Relaxed crystal structures

Tb2Os2Ge2B (C2/m), relaxed in PBEsol:
{"group": "C2/m", "cell": {"a": 10.943, "b": 4.197, "c": 6.867, "beta": 128.59}, "sites": [["Tb", "4i", 0.4359, 0, 0.1671], ["Os", "4i", 0.2113, 0, 0.3168], ["Ge", "4i", 0.1535, 0, 0.6124], ["B", "2a", 0, 0, 0]]}
